Relaxed structures: P63/mmc Ti3Al(0001) on Fm-3m NaCl(110)

4 cells of Ti3Al(0001) on 5 of NaCl(110), with [11-20] along [001]; the film is strained by −1.3% and −3.3% in the plane and +1.2% along its normal. The learned potential PET-MAD placed the film on the substrate, for up to three pairs of terminations. DFT then relaxed up to 6 Å on each side of the interface, with the rest of the substrate held and the rest of the film rigid, and the same atoms of each slab alone.

The interface (20 Al, 50 Cl, 50 Na and 60 Ti atoms), relaxed in r2SCAN+rVV10:
180
Lattice="0 5.5514 0 -19.6273 0 0 0 0 43.2" pbc="T T F"
Cl -17.66 0 6.689
Cl -13.734 0 6.689
Cl -9.809 0 6.689
Cl -5.883 0 6.689
Cl -1.958 0 6.689
Na -17.669 2.779 6.889
Na -13.744 2.779 6.889
Na -9.818 2.779 6.889
Na -5.893 2.779 6.889
Na -1.967 2.779 6.889
Na -19.621 0.002 8.607
Na -15.696 0.002 8.607
Na -11.77 0.002 8.607
Na -7.845 0.002 8.607
Na -3.919 0.002 8.607
Cl -15.703 2.776 8.702
Cl -11.778 2.776 8.702
Cl -7.852 2.776 8.702
Cl -3.927 2.776 8.702
Cl -0.001 2.776 8.702
Cl -17.663 0 10.628
Cl -13.738 0 10.628
Cl -9.813 0 10.628
Cl -5.887 0 10.628
Cl -1.962 0 10.628
Na -17.668 2.776 10.676
Na -13.742 2.776 10.676
Na -9.817 2.776 10.676
Na -5.891 2.776 10.676
Na -1.966 2.776 10.676
Na -15.702 0 12.61
Na -11.776 0 12.61
Na -7.851 0 12.61
Na -3.925 0 12.61
Na 0 0 12.61
Cl -15.702 2.776 12.61
Cl -11.776 2.776 12.61
Cl -7.851 2.776 12.61
Cl -3.925 2.776 12.61
Cl 0 2.776 12.61
Cl -17.665 0 14.573
Cl -13.739 0 14.573
Cl -9.814 0 14.573
Cl -5.888 0 14.573
Cl -1.963 0 14.573
Na -17.665 2.776 14.573
Na -13.739 2.776 14.573
Na -9.814 2.776 14.573
Na -5.888 2.776 14.573
Na -1.963 2.776 14.573
Na -15.702 0 16.536
Na -11.776 0 16.536
Na -7.851 0 16.536
Na -3.925 0 16.536
Na 0 0 16.536
Cl -15.702 2.776 16.536
Cl -11.776 2.776 16.536
Cl -7.851 2.776 16.536
Cl -3.925 2.776 16.536
Cl 0 2.776 16.536
Cl -17.665 0 18.498
Cl -13.739 0 18.498
Cl -9.814 0 18.498
Cl -5.888 0 18.498
Cl -1.963 0 18.498
Na -17.665 2.776 18.498
Na -13.739 2.776 18.498
Na -9.814 2.776 18.498
Na -5.888 2.776 18.498
Na -1.963 2.776 18.498
Cl -3.93 2.765 20.311
Na -19.615 0.001 20.424
Na -7.867 0.004 20.423
Na -15.729 0.048 20.48
Na -11.751 0.049 20.483
Cl -19.574 2.776 20.478
Cl -7.915 2.779 20.471
Na -3.932 5.544 20.486
Cl -15.693 2.825 20.598
Cl -11.782 2.826 20.604
Na -5.893 2.73 22.297
Na -1.999 2.726 22.305
Cl -5.997 5.482 22.317
Cl -1.869 5.483 22.308
Cl -13.748 0.059 22.418
Cl -17.695 0.112 22.481
Cl -9.784 0.12 22.482
Na -17.753 2.891 22.499
Na -9.711 2.901 22.519
Na -13.735 2.846 22.62
Cl -3.959 2.515 23.887
Na -3.912 5.254 24.308
Na -15.686 0.135 24.426
Na -11.805 0.179 24.397
Na -7.692 0.197 24.419
Na -0.175 0.198 24.407
Cl -16.91 3.047 25.116
Cl -7.246 3.015 25.069
Cl -0.745 3.035 25.061
Cl -10.713 3.058 25.087
Ti -18.786 3.084 27.044
Ti -8.998 3.07 27.037
Ti -1.539 1.697 27.137
Al -13.819 3.077 27.077
Al -18.698 0.299 27.212
Al -8.93 0.292 27.201
Ti -16.206 1.625 27.214
Ti -6.411 1.621 27.209
Ti -11.381 1.688 27.179
Al -3.99 3.095 27.176
Ti -11.38 4.451 27.197
Ti -6.406 4.515 27.223
Ti -1.559 4.465 27.17
Ti -13.873 0.294 27.276
Ti -16.22 4.506 27.25
Ti -4.056 0.297 27.352
Ti -17.875 1.69 29.438
Ti -8.08 1.685 29.433
Al -0.696 3.084 29.443
Ti -8.084 4.466 29.435
Al -15.438 0.304 29.521
Ti -10.488 0.303 29.484
Al -5.64 0.306 29.528
Ti -0.666 0.312 29.476
Ti -12.97 1.714 29.476
Ti -3.141 1.717 29.494
Ti -15.348 3.073 29.46
Al -10.516 3.077 29.455
Ti -5.547 3.076 29.475
Ti -12.976 4.44 29.478
Ti -17.887 4.475 29.451
Ti -3.15 4.45 29.507
Al -18.711 0.3 31.822
Ti -13.857 0.301 31.821
Al -8.897 0.3 31.822
Ti -4.043 0.301 31.821
Ti -16.258 1.677 31.823
Ti -11.342 1.715 31.822
Ti -6.444 1.677 31.823
Ti -1.528 1.715 31.822
Ti -18.764 3.076 31.821
Al -13.804 3.076 31.822
Ti -8.95 3.076 31.821
Al -3.99 3.076 31.822
Ti -16.249 4.491 31.822
Ti -11.351 4.453 31.823
Ti -6.435 4.491 31.822
Ti -1.537 4.453 31.823
Al -15.434 0.303 34.134
Al -5.62 0.303 34.134
Al -10.527 3.079 34.134
Al -0.713 3.079 34.134
Ti -10.475 0.301 34.179
Ti -0.661 0.301 34.179
Ti -17.885 1.679 34.183
Ti -12.976 1.702 34.183
Ti -8.071 1.679 34.183
Ti -3.162 1.702 34.183
Ti -15.382 3.077 34.179
Ti -5.568 3.077 34.179
Ti -17.883 4.478 34.183
Ti -12.978 4.455 34.183
Ti -8.069 4.478 34.183
Ti -3.164 4.455 34.183
Ti -13.907 0.301 36.446
Ti -4.094 0.301 36.446
Ti -16.223 1.622 36.443
Ti -6.409 1.622 36.443
Ti -11.318 1.752 36.444
Ti -1.504 1.752 36.444
Ti -18.814 3.076 36.446
Ti -9.001 3.076 36.446
Ti -11.316 4.398 36.443
Ti -1.502 4.398 36.443
Ti -16.225 4.528 36.444
Ti -6.411 4.528 36.444
Al -18.713 0.3 36.548
Al -8.899 0.3 36.548
Al -13.806 3.076 36.548
Al -3.992 3.076 36.548

The strained slab of P63/mmc Ti3Al(0001) alone (20 Al and 60 Ti atoms), relaxed in r2SCAN+rVV10:
80
Lattice="0 5.5514 0 -19.6273 0 0 0 0 23.04" pbc="T T F"
Al -18.721 0.354 6.796
Al -8.907 0.355 6.796
Al -13.814 3.13 6.796
Al -4 3.13 6.796
Ti -13.885 0.354 6.899
Ti -4.071 0.355 6.899
Ti -16.254 1.717 6.913
Ti -6.441 1.717 6.913
Ti -11.348 1.769 6.912
Ti -1.535 1.767 6.913
Ti -18.792 3.131 6.899
Ti -8.978 3.131 6.899
Ti -16.255 4.543 6.913
Ti -11.348 4.494 6.915
Ti -6.441 4.544 6.913
Ti -1.534 4.492 6.913
Al -15.444 0.355 9.195
Ti -10.47 0.355 9.156
Al -5.63 0.355 9.195
Ti -0.657 0.355 9.156
Ti -17.898 1.727 9.156
Ti -8.085 1.727 9.156
Ti -12.989 1.755 9.155
Ti -3.176 1.755 9.156
Ti -15.377 3.13 9.156
Al -10.537 3.131 9.195
Ti -5.564 3.131 9.156
Al -0.724 3.131 9.195
Ti -17.896 4.531 9.156
Ti -12.992 4.502 9.156
Ti -8.083 4.531 9.156
Ti -3.178 4.502 9.156
Al -18.722 0.35 11.519
Ti -13.868 0.351 11.518
Al -8.908 0.35 11.519
Ti -4.054 0.351 11.518
Ti -16.269 1.727 11.52
Ti -6.455 1.727 11.52
Ti -11.353 1.765 11.519
Ti -1.54 1.765 11.519
Ti -18.775 3.126 11.518
Al -13.815 3.126 11.519
Ti -8.961 3.126 11.518
Al -4.001 3.126 11.519
Ti -16.26 4.541 11.519
Ti -11.362 4.503 11.52
Ti -6.446 4.541 11.519
Ti -1.548 4.503 11.52
Al -15.445 0.353 13.831
Al -5.631 0.353 13.831
Al -10.538 3.129 13.831
Al -0.725 3.129 13.831
Ti -10.486 0.351 13.876
Ti -0.672 0.351 13.876
Ti -17.896 1.729 13.88
Ti -8.082 1.729 13.88
Ti -12.987 1.752 13.88
Ti -3.174 1.752 13.88
Ti -15.393 3.127 13.876
Ti -5.579 3.127 13.876
Ti -17.894 4.527 13.88
Ti -12.989 4.505 13.88
Ti -8.08 4.527 13.88
Ti -3.175 4.505 13.88
Ti -13.919 0.351 16.143
Ti -4.105 0.351 16.143
Ti -16.234 1.672 16.14
Ti -6.42 1.672 16.14
Ti -11.329 1.802 16.141
Ti -1.516 1.802 16.141
Ti -18.825 3.126 16.143
Ti -9.012 3.126 16.143
Ti -11.327 4.448 16.14
Ti -1.514 4.448 16.14
Ti -16.236 4.578 16.141
Ti -6.422 4.578 16.141
Al -18.724 0.35 16.245
Al -8.91 0.35 16.245
Al -13.817 3.126 16.245
Al -4.003 3.126 16.245
